Relaxed point defects in La3Cu3Bi4 (I-43d)

Each is one defect in a periodic cell, named by the atoms that it adds and removes. Nearby atoms may have rearranged, and its site needn't be the most stable one. Unless it was free, the lattice is the bulk crystal's, which may come from another functional.

Pb in place of one Bi atom (Bi47Cu36La36Pb, charge -1), relaxed in r2SCAN+rVV10:
120
Lattice="-10.0244 0 10.0244 -10.0244 0 -10.0244 -5.0122 -15.0366 -5.0122" pbc="T T T"
Pb -14.209 -14.214 -14.207
Cu -16.285 -15.019 -12.554
Cu -13.782 -10.028 -12.528
Bi -11.719 -11.718 -11.713
La -15.027 -12.553 -11.31
Cu -12.533 -13.782 -10.016
La -12.524 -8.762 -10.03
Bi -9.217 -9.213 -9.216
Bi -10.832 -5.8 -9.209
La -10.024 -12.525 -8.767
Cu -15.04 -7.535 -8.771
La -10.017 -2.464 -8.762
Bi -16.733 -13.338 -8.332
Bi -13.338 -11.709 -8.329
La -16.295 -10.027 -7.524
Cu -11.274 -10.014 -7.519
La -13.796 -5.014 -7.521
Cu -8.772 -5.009 -7.514
Bi -13.336 -8.335 -6.714
Bi -16.737 -6.715 -6.706
Bi -6.712 -6.711 -6.704
Cu -15.034 -12.517 -6.266
La -10.021 -7.514 -6.259
Cu -15.034 -2.496 -6.266
Bi -20.866 -14.234 -5.828
Bi -10.832 -14.224 -5.823
Bi -19.246 -10.843 -5.816
Bi -9.217 -10.838 -5.817
Bi -10.842 -4.198 -5.825
Bi -9.222 -0.816 -5.818
La -17.542 -13.776 -5.018
La -7.479 -13.777 -5.007
La -22.584 -11.324 -5.003
La -12.536 -11.28 -5.01
Cu -17.547 -8.78 -5.008
Cu -7.522 -8.774 -5.006
Cu -12.533 -6.272 -5.022
La -7.513 -3.742 -5.02
La -12.536 -1.259 -5.009
Bi -14.231 -14.228 -4.203
Bi -15.846 -10.828 -4.198
Bi -5.824 -10.831 -4.202
Bi -14.233 -4.209 -4.204
Bi -4.208 -4.206 -4.205
Bi -15.846 -0.805 -4.199
Bi -5.823 -0.798 -4.201
Cu -20.05 -12.546 -3.757
Cu -10.027 -12.545 -3.759
La -15.037 -7.519 -3.753
La -5.012 -7.52 -3.752
Cu -10.024 -2.517 -3.755
Bi -21.748 -8.325 -3.318
Bi -11.723 -8.325 -3.317
Bi -18.349 -6.706 -3.317
Bi -8.326 -6.702 -3.315
La -21.346 -15.027 -2.526
Cu -16.287 -15.028 -2.505
La -11.277 -15.034 -2.507
La -18.814 -10.028 -2.508
Cu -13.783 -10.033 -2.504
La -8.778 -10.033 -2.506
Cu -16.288 -5.009 -2.508
La -11.282 -5.01 -2.508
Cu -6.263 -5.005 -2.507
Cu -13.78 -0.006 -2.504
La -8.776 -0.001 -2.508
Cu -3.756 -0.005 -2.504
Bi -8.33 -13.352 -1.696
Bi -18.353 -13.35 -1.701
Bi -11.723 -11.723 -1.694
Bi -18.342 -3.328 -1.701
Bi -8.323 -3.327 -1.699
Bi -11.72 -1.702 -1.694
Bi -1.702 -1.699 -1.694
Cu -20.047 -7.5 -1.251
Cu -10.022 -7.508 -1.253
La -15.033 -12.532 -1.235
La -15.034 -2.508 -1.245
La -5.008 -2.503 -1.241
Bi -15.853 -9.211 -0.815
Bi -5.828 -9.217 -0.816
Bi -14.228 -5.831 -0.806
Bi -4.205 -5.827 -0.804
Cu -12.533 -13.789 0.007
Cu -17.546 -11.279 -0.012
Cu -7.518 -11.29 -0.012
La -12.527 -8.769 -0.001
La -17.552 -6.263 0.007
La -7.526 -6.274 0.002
Cu -12.534 -3.762 0.005
Cu -2.509 -3.753 0.005
Cu -17.562 -1.252 -0.004
Cu -7.521 -1.258 -0.009
Bi -9.219 -9.221 0.808
Bi -10.836 -5.817 0.814
La -10.027 -12.531 1.261
Cu -15.039 -7.533 1.256
La -10.026 -2.503 1.262
Bi -16.742 -13.329 1.693
Bi -13.341 -11.713 1.696
Bi -16.73 -3.312 1.694
Bi -6.717 -3.313 1.698
Bi -13.339 -1.687 1.696
Bi -3.314 -1.692 1.703
La -13.794 -15.034 2.543
La -16.292 -10.025 2.507
Cu -11.278 -10.02 2.508
La -13.802 -5.014 2.507
Cu -8.773 -5.023 2.509
Bi -13.339 -8.342 3.315
Cu -15.029 -12.559 3.769
La -10.025 -7.526 3.772
Cu -15.035 -2.486 3.758
Bi -10.841 -4.204 4.2
Bi -9.217 -0.813 4.217
Cu -12.534 -6.273 5.003
La -7.516 -3.751 5.009
La -12.537 -1.252 5.016
Cu -10.027 -2.518 6.272
La -11.278 -5.006 7.52

Pb in place of one Bi atom (Bi47Cu36La36Pb, atomic moments summing to 0.6 μB), relaxed in r2SCAN+rVV10:
120
Lattice="-10.0244 0 10.0244 -10.0244 0 -10.0244 -5.0122 -15.0366 -5.0122" pbc="T T T"
Cu -16.28 -15.016 -12.539
Cu -13.787 -10.033 -12.532
Bi -11.747 -11.756 -11.749
La -15.051 -12.547 -11.277
Cu -12.536 -13.796 -10.02
La -12.533 -8.771 -10.037
Bi -9.224 -9.226 -9.224
Bi -10.837 -5.807 -9.212
La -10.023 -12.532 -8.771
Cu -15.035 -7.531 -8.77
La -10.011 -2.5 -8.747
Bi -16.735 -13.337 -8.326
Bi -13.34 -11.717 -8.333
La -16.293 -10.02 -7.517
Cu -11.278 -10.022 -7.523
La -13.792 -5.009 -7.513
Cu -8.771 -5.024 -7.515
Bi -13.335 -8.334 -6.714
Bi -16.734 -6.713 -6.706
Bi -6.712 -6.716 -6.707
Cu -15.033 -12.516 -6.265
La -10.021 -7.524 -6.261
Cu -15.032 -2.493 -6.263
Bi -20.864 -14.231 -5.817
Bi -10.83 -14.222 -5.818
Bi -19.244 -10.839 -5.818
Bi -9.222 -10.834 -5.82
Bi -10.837 -4.204 -5.819
Bi -9.222 -0.814 -5.813
La -17.539 -13.778 -5.021
La -7.501 -13.762 -5.015
La -12.533 -11.281 -5.012
Cu -17.547 -8.776 -5.007
Cu -7.521 -8.774 -5.007
Cu -12.526 -6.275 -5.019
La -7.514 -3.754 -5.019
La -12.529 -1.262 -5.008
Pb -24.285 -14.273 -4.244
Bi -14.226 -14.231 -4.207
Bi -15.848 -10.828 -4.199
Bi -5.819 -10.83 -4.207
Bi -14.227 -4.21 -4.205
Bi -4.201 -4.205 -4.201
Bi -15.843 -0.802 -4.2
Bi -5.82 -0.803 -4.196
Cu -20.047 -12.548 -3.761
Cu -10.024 -12.536 -3.758
La -15.035 -7.518 -3.757
La -5.008 -7.52 -3.756
Cu -10.022 -2.52 -3.755
Bi -21.746 -8.325 -3.315
Bi -11.721 -8.327 -3.315
Bi -18.353 -6.704 -3.317
Bi -8.327 -6.702 -3.317
Cu -16.288 -15.029 -2.51
La -11.279 -15.03 -2.503
La -18.806 -10.029 -2.506
Cu -13.786 -10.033 -2.505
La -8.781 -10.024 -2.504
Cu -16.289 -5.01 -2.51
La -11.283 -5.011 -2.503
Cu -6.262 -5.009 -2.508
Cu -13.782 -0.005 -2.504
La -8.779 -0.002 -2.502
Cu -3.755 -0.002 -2.503
Bi -18.353 -13.346 -1.699
Bi -8.328 -13.344 -1.694
Bi -11.722 -11.724 -1.699
Bi -18.343 -3.321 -1.695
Bi -8.322 -3.32 -1.696
Bi -11.72 -1.704 -1.693
Bi -1.692 -1.691 -1.691
Cu -20.047 -7.506 -1.251
Cu -10.021 -7.503 -1.251
La -15.032 -2.511 -1.255
La -15.035 -12.533 -1.248
La -5.006 -2.507 -1.246
Bi -15.853 -9.213 -0.813
Bi -5.825 -9.213 -0.813
Bi -14.231 -5.828 -0.806
Bi -4.204 -5.821 -0.802
Cu -12.533 -13.781 0.003
Cu -17.541 -11.283 -0.009
Cu -7.517 -11.28 -0.006
La -12.528 -8.766 -0.01
La -17.543 -6.27 0
La -7.52 -6.269 0.003
Cu -12.533 -3.763 0.006
Cu -2.507 -3.745 0.006
Cu -17.552 -1.253 -0.002
Cu -7.512 -1.257 -0.006
Bi -9.215 -9.217 0.806
Bi -10.836 -5.814 0.816
La -10.023 -12.528 1.258
Cu -15.036 -7.532 1.255
La -10.019 -2.506 1.26
Bi -16.733 -13.331 1.694
Bi -13.343 -11.708 1.691
Bi -16.728 -3.318 1.695
Bi -6.707 -3.312 1.699
Bi -13.337 -1.692 1.695
Bi -3.313 -1.685 1.705
La -13.769 -15.03 2.515
La -16.294 -10.024 2.51
Cu -11.275 -10.013 2.5
La -13.796 -5.011 2.512
Cu -8.772 -5.021 2.509
La -16.299 -0.017 2.497
Bi -13.336 -8.329 3.313
Cu -15.023 -12.555 3.766
La -10.02 -7.522 3.767
Cu -15.03 -2.492 3.764
Bi -10.836 -4.195 4.202
Bi -9.217 -0.811 4.208
La -12.538 -11.282 4.991
Cu -12.525 -6.266 5.008
La -7.513 -3.752 5.008
La -12.527 -1.247 5.015
Cu -10.022 -2.512 6.272
La -11.272 -5.006 7.525

One interstitial H atom (Bi24Cu18HLa18, charge +1), loosely relaxed in r2SCAN+rVV10:
61
Lattice="0 -10.0244 0 0 0 10.0244 -15.0366 -5.0122 5.0122" pbc="T T T"
Bi -0.786 -5.837 0.813
Bi -3.3 -1.677 1.68
H -0.992 -8.643 1.846
La -6.302 -10.046 2.51
Cu -1.287 -10.016 2.508
La -3.767 -5.001 2.5
Bi -3.419 -8.325 3.346
Bi -6.683 -6.729 3.337
La -9.986 -7.566 3.753
Cu -4.974 -2.49 3.753
Bi -9.21 -10.862 4.198
Bi -10.87 -4.228 4.23
Bi -0.824 -4.219 4.189
La -12.495 -11.258 5.002
Cu -7.482 -8.799 5.029
Cu -12.457 -6.362 4.969
Cu -2.489 -6.293 4.997
La -7.491 -3.757 5.014
La -2.503 -1.271 5.027
Bi -14.034 -14.24 5.72
Bi -5.815 -10.854 5.842
Bi -4.192 -4.214 5.812
Cu -9.996 -12.553 6.26
La -15.009 -7.559 6.255
La -5.014 -7.532 6.302
Bi -11.706 -8.351 6.711
Bi -1.698 -8.344 6.702
Bi -8.318 -6.71 6.705
Cu -13.765 -10.06 7.544
Cu -3.752 -10.06 7.547
La -8.777 -10.034 7.517
La -11.245 -5.042 7.537
Cu -6.263 -4.991 7.503
La -1.266 -5.03 7.51
Bi -11.7 -11.743 8.331
Bi -8.332 -3.333 8.326
Bi -1.678 -1.711 8.334
La -15.017 -12.527 8.797
Cu -9.984 -7.519 8.779
La -4.995 -2.521 8.777
Bi -5.838 -9.23 9.213
Bi -14.239 -5.829 9.17
Bi -4.203 -5.825 9.214
Cu -12.494 -13.811 10.021
Cu -7.492 -11.305 10.011
La -12.515 -8.784 10.01
La -2.509 -8.746 10.005
La -7.503 -6.267 10.016
Cu -2.468 -3.778 10.028
Bi -9.204 -9.229 10.824
Bi -10.825 -5.851 10.856
Cu -15.028 -7.54 11.242
La -10.003 -12.554 11.269
Cu -4.995 -7.53 11.256
Bi -13.321 -11.73 11.715
Bi -6.706 -3.326 11.718
Cu -11.27 -10.024 12.495
La -13.812 -5.035 12.474
Cu -8.763 -5.052 12.56
Bi -13.358 -8.35 13.315
Cu -14.993 -12.521 13.777

One interstitial H atom (Bi24Cu18HLa18, charge -1), loosely relaxed in r2SCAN+rVV10:
61
Lattice="0 -10.0244 0 0 0 10.0244 -15.0366 -5.0122 5.0122" pbc="T T T"
Bi -0.818 -5.83 0.831
La -0.072 -2.475 1.349
Bi -3.511 -1.712 1.528
Cu -1.294 -9.945 2.44
La -6.308 -10.036 2.485
La -3.796 -5.007 2.476
H -1.222 -1.431 3.003
Bi -3.343 -8.336 3.295
Bi -6.71 -6.728 3.338
Cu -4.982 -2.495 3.74
La -10.029 -7.514 3.774
Bi -9.233 -10.837 4.208
Bi -10.862 -4.213 4.227
Bi -0.826 -4.23 4.209
La -2.444 -1.276 4.901
La -12.531 -11.265 5.022
Cu -7.498 -8.794 5.018
Cu -12.544 -6.289 5.023
Cu -2.487 -6.294 4.993
La -7.516 -3.756 4.996
Bi -14.238 -14.224 5.844
Bi -5.808 -10.849 5.806
Bi -4.205 -4.213 5.799
Cu -10.021 -12.539 6.261
La -5.005 -7.533 6.256
Bi -11.746 -8.327 6.714
Bi -1.688 -8.337 6.696
Bi -8.337 -6.704 6.698
Cu -3.743 -10.06 7.507
La -8.798 -10.017 7.515
La -11.306 -5.022 7.542
Cu -6.292 -5.012 7.482
La -1.278 -5.021 7.522
Cu -13.793 -10.049 7.556
Bi -11.701 -11.709 8.349
Bi -8.362 -3.326 8.321
Bi -1.696 -1.708 8.307
La -5.029 -2.527 8.706
La -14.999 -12.563 8.805
Cu -9.99 -7.495 8.779
Bi -5.847 -9.219 9.176
Bi -4.228 -5.839 9.185
Bi -14.075 -5.75 9.328
Cu -7.494 -11.298 10
La -2.515 -8.769 9.992
La -12.512 -8.742 10.028
La -7.516 -6.236 10.04
Cu -2.484 -3.78 10.014
Cu -12.424 -13.733 10.102
Bi -9.209 -9.205 10.835
Bi -10.842 -5.818 10.867
La -9.97 -12.541 11.319
Cu -15.005 -7.528 11.259
Cu -5.012 -7.54 11.251
Bi -13.326 -11.695 11.733
Bi -6.705 -3.341 11.719
Cu -11.281 -9.992 12.515
La -13.775 -5.004 12.566
Cu -8.768 -5.038 12.552
Bi -13.369 -8.343 13.35
Cu -15.007 -12.516 13.794

One interstitial H atom (Bi24Cu18HLa18, atomic moments summing to 0.7 μB), loosely relaxed in r2SCAN+rVV10:
61
Lattice="0 -10.0244 0 0 0 10.0244 -15.0366 -5.0122 5.0122" pbc="T T T"
Bi -0.816 -5.828 0.829
La -0.024 -2.508 1.288
Bi -3.472 -1.705 1.585
La -6.314 -10.024 2.502
Cu -1.272 -9.981 2.47
La -3.78 -5.018 2.488
H -1.252 -1.449 2.971
Bi -3.336 -8.344 3.302
Bi -6.705 -6.719 3.327
La -10.028 -7.522 3.77
Cu -4.981 -2.495 3.751
Bi -9.232 -10.835 4.201
Bi -10.865 -4.204 4.212
Bi -0.825 -4.218 4.203
La -12.528 -11.262 5.016
Cu -7.497 -8.786 5.018
Cu -12.527 -6.285 5.008
Cu -2.484 -6.291 4.997
La -7.515 -3.748 4.999
La -2.478 -1.271 4.971
Bi -14.23 -14.232 5.842
Bi -5.813 -10.843 5.818
Bi -4.204 -4.215 5.802
Cu -10.019 -12.537 6.252
La -5.003 -7.533 6.262
Bi -11.737 -8.326 6.709
Bi -1.693 -8.335 6.702
Bi -8.332 -6.7 6.694
Cu -3.751 -10.052 7.533
La -8.795 -10.018 7.513
La -11.289 -5.016 7.527
Cu -6.288 -5.004 7.484
La -1.279 -5.019 7.526
Cu -13.786 -10.048 7.551
Bi -11.706 -11.719 8.342
Bi -8.36 -3.322 8.32
Bi -1.696 -1.705 8.321
La -5.033 -2.52 8.708
La -15.005 -12.541 8.8
Cu -9.991 -7.5 8.774
Bi -5.847 -9.216 9.193
Bi -4.222 -5.827 9.193
Bi -14.105 -5.78 9.294
Cu -7.498 -11.294 10.002
La -12.512 -8.764 10.019
La -2.509 -8.755 9.998
La -7.514 -6.251 10.028
Cu -2.49 -3.768 10.025
Cu -12.449 -13.747 10.09
Bi -9.213 -9.209 10.832
Bi -10.844 -5.83 10.859
La -9.988 -12.537 11.305
Cu -15.011 -7.531 11.256
Cu -5.004 -7.536 11.257
Bi -13.335 -11.698 11.731
Bi -6.702 -3.322 11.712
Cu -11.287 -9.994 12.511
La -13.8 -5.003 12.558
Cu -8.774 -5.041 12.561
Bi -13.367 -8.335 13.34
Cu -15.007 -12.516 13.798

One interstitial Ag atom (AgBi24Cu18La18, charge +1), loosely relaxed in r2SCAN+rVV10:
61
Lattice="0 -10.0244 0 0 0 10.0244 -15.0366 -5.0122 5.0122" pbc="T T T"
Bi -0.815 -5.828 0.837
Bi -3.352 -1.705 1.657
Cu -1.274 -9.981 2.426
La -3.781 -5.011 2.421
La -6.324 -10.045 2.523
Bi -3.371 -8.298 3.295
Bi -6.739 -6.739 3.332
Cu -5.043 -2.502 3.727
La -10.053 -7.553 3.788
La -0.017 -7.538 3.774
Bi -9.254 -10.86 4.22
Bi -10.884 -4.236 4.221
Bi -0.888 -4.213 4.255
La -2.532 -1.104 4.823
La -12.537 -11.283 5.036
Cu -7.515 -8.819 5.039
Cu -12.554 -6.312 5.019
Cu -2.522 -6.307 5.001
La -7.626 -3.758 5.011
Bi -4.459 -4.435 5.606
Bi -14.216 -14.236 5.845
Bi -5.835 -10.908 5.855
Cu -10.068 -12.554 6.277
La -5.044 -7.631 6.312
Cu -0.106 -2.515 6.324
La -15.005 -7.571 6.404
Bi -11.748 -8.36 6.741
Bi -1.729 -8.379 6.695
Bi -8.36 -6.729 6.717
Ag -2.907 -2.923 7.106
La -8.828 -10.031 7.53
La -11.326 -5.048 7.535
Cu -6.341 -5.022 7.519
Cu -3.732 -10.165 7.579
Cu -13.816 -10.072 7.592
La -1.12 -5.221 7.558
Bi -8.416 -3.351 8.338
Bi -11.747 -11.739 8.356
Bi -1.427 -1.438 8.637
Cu -10.025 -7.524 8.789
La -5.212 -2.512 8.927
Bi -5.865 -9.23 9.228
Bi -4.24 -5.817 9.178
Bi -14.262 -5.841 9.251
Cu -2.475 -3.735 9.931
Cu -12.5 -13.812 10.017
Cu -7.599 -11.273 10.05
La -7.545 -6.29 10.031
La -12.567 -8.774 10.058
La -2.549 -8.672 10.05
Bi -9.257 -9.211 10.854
Bi -10.843 -5.855 10.856
La -10.044 -12.554 11.298
Cu -5.054 -7.528 11.266
Bi -13.309 -11.747 11.72
Bi -6.786 -3.339 11.747
Cu -11.309 -10.013 12.534
La -13.704 -5.005 12.505
Cu -8.81 -5.064 12.57
Bi -13.386 -8.353 13.363
Cu -14.982 -12.606 13.808

One interstitial Mg atom (Bi24Cu18La18Mg, charge +2), loosely relaxed in r2SCAN+rVV10:
61
Lattice="0 -10.0244 0 0 0 10.0244 -15.0366 -5.0122 5.0122" pbc="T T T"
Bi -0.799 -5.829 0.824
Bi -3.325 -1.708 1.645
Cu -1.253 -9.962 2.4
La -3.759 -5.013 2.376
La -6.319 -10.04 2.523
Bi -3.374 -8.276 3.267
Bi -6.741 -6.745 3.313
Cu -5.008 -2.484 3.728
La -10.038 -7.547 3.776
La 0 -7.53 3.761
Bi -9.243 -10.856 4.216
Bi -10.885 -4.236 4.206
Bi -0.904 -4.207 4.232
La -2.486 -1.01 4.781
La -12.522 -11.278 5.029
Cu -7.517 -8.817 5.046
Cu -12.545 -6.313 5.008
Cu -2.498 -6.309 4.991
La -7.642 -3.747 4.998
Bi -4.498 -4.5 5.533
Bi -14.208 -14.245 5.818
Bi -5.819 -10.937 5.851
Cu -10.066 -12.552 6.275
La -5.044 -7.657 6.314
Cu -0.133 -2.502 6.282
La -14.997 -7.568 6.379
Bi -11.742 -8.359 6.727
Bi -1.73 -8.366 6.696
Bi -8.353 -6.726 6.708
Mg -3.011 -2.963 7.038
La -8.836 -10.028 7.524
La -11.325 -5.046 7.524
Cu -6.328 -5.018 7.525
Cu -3.737 -10.228 7.559
Cu -13.803 -10.055 7.574
La -1.041 -5.225 7.553
Bi -11.74 -11.736 8.345
Bi -8.413 -3.349 8.327
Bi -1.461 -1.502 8.555
Cu -10.029 -7.524 8.769
La -5.253 -2.501 9.008
Bi -4.235 -5.814 9.139
Bi -5.866 -9.223 9.221
Bi -14.249 -5.828 9.222
Cu -2.481 -3.744 9.857
Cu -12.503 -13.804 10.004
La -12.554 -8.768 10.04
La -2.55 -8.686 10.026
La -7.548 -6.278 10.014
Cu -7.616 -11.261 10.057
Bi -9.254 -9.203 10.84
Bi -10.837 -5.847 10.839
Cu -5.063 -7.522 11.247
La -10.038 -12.554 11.286
Bi -13.289 -11.749 11.71
Bi -6.783 -3.333 11.769
Cu -11.282 -10.023 12.531
Cu -8.811 -5.055 12.55
La -13.698 -5.01 12.487
Bi -13.363 -8.342 13.336
Cu -14.974 -12.618 13.798

One interstitial Ni atom (Bi48Cu36La36Ni), relaxed in r2SCAN+rVV10:
121
Lattice="-10.0244 0 10.0244 -10.0244 0 -10.0244 -5.0122 -15.0366 -5.0122" pbc="T T T"
Bi -14.222 -14.231 -14.21
Cu -13.783 -10.005 -12.529
Bi -11.731 -11.727 -11.714
La -15.041 -12.475 -11.282
Cu -12.592 -13.815 -10.024
La -12.526 -8.765 -10.027
Ni -15.491 -14.774 -9.698
Bi -9.222 -9.218 -9.21
Bi -10.843 -5.82 -9.216
La -10.04 -2.526 -8.857
La -10.039 -12.532 -8.766
Cu -15.036 -7.507 -8.764
Bi -13.342 -11.709 -8.318
Bi -16.837 -13.232 -8.23
Cu -18.826 -15.027 -7.492
La -13.77 -15.016 -7.461
Cu -8.774 -15.027 -7.505
La -16.282 -9.98 -7.508
Cu -11.277 -10.021 -7.513
La -13.795 -5.003 -7.513
Cu -8.777 -5.005 -7.531
Cu -11.235 -0.007 -7.413
Bi -13.329 -8.325 -6.711
Bi -16.741 -6.695 -6.7
Bi -6.716 -6.718 -6.713
La -10.024 -7.508 -6.258
Cu -15.063 -2.504 -6.259
Cu -15.036 -12.496 -6.237
Bi -8.968 -1.025 -6.044
Bi -20.863 -14.208 -5.826
Bi -10.823 -14.205 -5.808
Bi -19.237 -10.829 -5.823
Bi -9.219 -10.837 -5.813
Bi -10.829 -4.178 -5.836
La -17.543 -13.781 -4.983
La -7.501 -13.777 -4.982
La -12.535 -11.267 -4.998
Cu -17.55 -8.761 -4.998
Cu -7.527 -8.767 -5.002
Cu -12.52 -6.254 -5.03
La -7.482 -3.841 -4.999
La -12.617 -1.29 -4.996
Bi -14.226 -14.215 -4.178
Bi -15.849 -10.813 -4.186
Bi -5.827 -10.812 -4.201
Bi -14.245 -4.219 -4.195
Bi -15.881 -0.792 -4.181
Bi -5.825 -0.803 -4.19
Cu -20.039 -12.506 -3.76
La -5.008 -7.511 -3.755
Cu -10.013 -2.401 -3.805
Cu -10.015 -12.528 -3.742
La -15.032 -7.511 -3.749
Bi -21.743 -8.317 -3.32
Bi -11.724 -8.304 -3.311
Bi -18.356 -6.698 -3.312
Bi -8.328 -6.708 -3.301
La -21.209 -15.01 -2.531
Cu -16.285 -15.035 -2.494
La -11.278 -15.024 -2.499
La -18.81 -10.017 -2.501
Cu -13.783 -10.015 -2.493
La -8.791 -10.016 -2.502
Cu -16.294 -5.014 -2.506
La -11.27 -4.975 -2.518
Cu -6.257 -5.014 -2.486
Bi -18.336 -13.33 -1.689
Bi -8.321 -13.34 -1.686
Bi -11.728 -11.717 -1.689
Bi -18.342 -3.321 -1.705
Bi -8.323 -3.304 -1.714
Bi -11.728 -1.684 -1.698
Bi -1.713 -1.698 -1.701
Cu -20.049 -7.511 -1.251
La -15.033 -12.523 -1.234
Cu -10.029 -7.497 -1.248
La -15.037 -2.506 -1.244
La -5.014 -2.499 -1.241
Bi -15.851 -9.203 -0.807
Bi -5.831 -9.183 -0.81
Bi -14.229 -5.821 -0.807
Bi -4.206 -5.827 -0.801
Cu -12.555 -13.776 0.014
Cu -17.541 -11.269 -0.004
Cu -7.531 -11.243 -0.009
La -12.529 -8.75 -0.001
La -17.55 -6.27 0.001
La -7.53 -6.252 0.007
Cu -12.532 -3.75 0.001
Cu -2.532 -3.761 0.001
Cu -17.524 -1.245 -0.008
Cu -7.501 -1.245 0.002
Bi -9.225 -9.202 0.811
Bi -10.843 -5.802 0.81
La -10.061 -12.51 1.247
Cu -15.036 -7.521 1.256
La -10.02 -2.497 1.251
Bi -16.745 -13.327 1.708
Bi -13.352 -11.703 1.706
Bi -16.724 -3.314 1.688
Bi -6.716 -3.309 1.694
Bi -13.326 -1.697 1.702
Bi -3.306 -1.685 1.71
La -13.81 -15.03 2.522
La -16.3 -10.02 2.508
Cu -11.282 -10.012 2.509
La -13.793 -5.014 2.507
Cu -8.782 -5.003 2.508
Bi -13.338 -8.33 3.317
Cu -15.037 -12.519 3.772
La -10.023 -7.511 3.766
Cu -15.032 -2.505 3.771
Bi -10.838 -4.19 4.2
Bi -9.223 -0.811 4.215
La -12.541 -11.275 5.02
Cu -12.523 -6.262 4.995
La -7.522 -3.748 5.009
La -12.542 -1.248 5.023
Bi -14.216 -4.21 5.83
Cu -10.025 -2.508 6.273
La -11.282 -5.01 7.517

One interstitial Zn atom (Bi24Cu18La18Zn, charge +2), relaxed in r2SCAN+rVV10:
61
Lattice="0 -10.0244 0 0 0 10.0244 -15.0366 -5.0122 5.0122" pbc="T T T"
Bi -0.812 -5.824 0.827
Bi -3.341 -1.702 1.652
Cu -1.27 -9.984 2.432
La -3.762 -5.007 2.416
La -6.326 -10.038 2.533
Bi -3.378 -8.299 3.305
Bi -6.722 -6.72 3.355
Cu -5.023 -2.49 3.742
La -10.044 -7.542 3.79
La -0.012 -7.542 3.77
Bi -9.244 -10.851 4.229
Bi -10.879 -4.234 4.224
Bi -0.884 -4.223 4.24
La -2.516 -1.104 4.827
La -12.53 -11.282 5.034
Cu -12.556 -6.312 5.018
Cu -2.513 -6.314 5.002
La -7.618 -3.743 5.025
Cu -7.517 -8.801 5.058
Bi -4.413 -4.406 5.642
Bi -14.231 -14.25 5.83
Bi -5.841 -10.904 5.858
Cu -10.065 -12.552 6.285
La -5.031 -7.632 6.332
Cu -0.143 -2.527 6.308
La -15.001 -7.578 6.411
Bi -11.745 -8.356 6.738
Bi -1.731 -8.386 6.713
Bi -8.353 -6.717 6.722
Zn -2.927 -2.9 7.128
La -8.835 -10.027 7.538
La -1.127 -5.206 7.546
La -11.333 -5.047 7.535
Cu -6.329 -5.027 7.537
Cu -3.738 -10.227 7.562
Cu -13.802 -10.07 7.585
Bi -8.417 -3.348 8.344
Bi -11.743 -11.741 8.355
Bi -1.452 -1.489 8.584
Cu -10.029 -7.522 8.782
La -5.221 -2.521 8.946
Bi -5.858 -9.233 9.232
Bi -14.268 -5.835 9.246
Bi -4.24 -5.827 9.184
Cu -2.502 -3.738 9.882
Cu -12.511 -13.8 10.019
La -7.548 -6.281 10.039
Cu -7.599 -11.271 10.059
La -12.558 -8.766 10.054
La -2.558 -8.67 10.054
Bi -9.252 -9.205 10.855
Bi -10.834 -5.841 10.853
La -10.04 -12.55 11.307
Cu -5.063 -7.525 11.284
Bi -13.313 -11.737 11.722
Bi -6.77 -3.33 11.766
Cu -11.293 -10.021 12.542
La -13.688 -5 12.496
Cu -8.801 -5.046 12.572
Bi -13.385 -8.348 13.353
Cu -14.993 -12.602 13.804

One interstitial Zn atom (Bi24Cu18La18Zn), relaxed in r2SCAN+rVV10:
61
Lattice="0 -10.0244 0 0 0 10.0244 -15.0366 -5.0122 5.0122" pbc="T T T"
Bi -0.835 -5.816 0.813
Bi -3.345 -1.717 1.637
Cu -1.285 -9.986 2.441
La -3.789 -5.005 2.42
La -6.319 -10.053 2.534
Bi -3.395 -8.284 3.334
Bi -6.726 -6.728 3.363
Cu -5.024 -2.496 3.745
La -10.045 -7.547 3.778
La -0.022 -7.549 3.777
Bi -9.234 -10.847 4.208
Bi -10.876 -4.232 4.227
Bi -0.879 -4.214 4.227
La -2.499 -1.157 4.846
La -12.531 -11.277 5.023
Cu -7.525 -8.807 5.048
Cu -12.566 -6.306 5.026
Cu -2.527 -6.281 5.004
La -7.59 -3.764 5.023
Bi -4.358 -4.348 5.709
Bi -14.218 -14.234 5.835
Bi -5.856 -10.894 5.85
Cu -10.05 -12.554 6.273
La -5.008 -7.62 6.332
Cu -0.18 -2.549 6.336
La -15.019 -7.575 6.387
Bi -11.74 -8.364 6.731
Bi -1.735 -8.39 6.702
Bi -8.353 -6.737 6.722
Zn -2.865 -2.841 7.259
La -8.817 -10.05 7.543
La -1.185 -5.199 7.539
La -11.342 -5.044 7.529
Cu -6.327 -5.045 7.532
Cu -3.72 -10.239 7.568
Cu -13.817 -10.072 7.562
Bi -11.743 -11.723 8.338
Bi -8.427 -3.37 8.349
Bi -1.323 -1.346 8.609
Cu -10.033 -7.536 8.772
La -5.218 -2.556 8.917
Bi -5.862 -9.25 9.235
Bi -4.254 -5.857 9.223
Bi -14.252 -5.838 9.246
Cu -2.546 -3.725 9.797
Cu -12.504 -13.782 9.991
La -12.573 -8.755 10.044
La -7.544 -6.311 10.043
Cu -7.589 -11.298 10.058
La -2.573 -8.662 10.071
Bi -9.261 -9.216 10.843
Bi -10.841 -5.856 10.834
La -10.045 -12.557 11.307
Cu -5.082 -7.534 11.303
Bi -13.323 -11.725 11.722
Bi -6.761 -3.35 11.771
Cu -11.302 -10.017 12.541
La -13.657 -4.97 12.479
Cu -8.807 -5.058 12.56
Bi -13.393 -8.349 13.345
Cu -15.013 -12.607 13.799
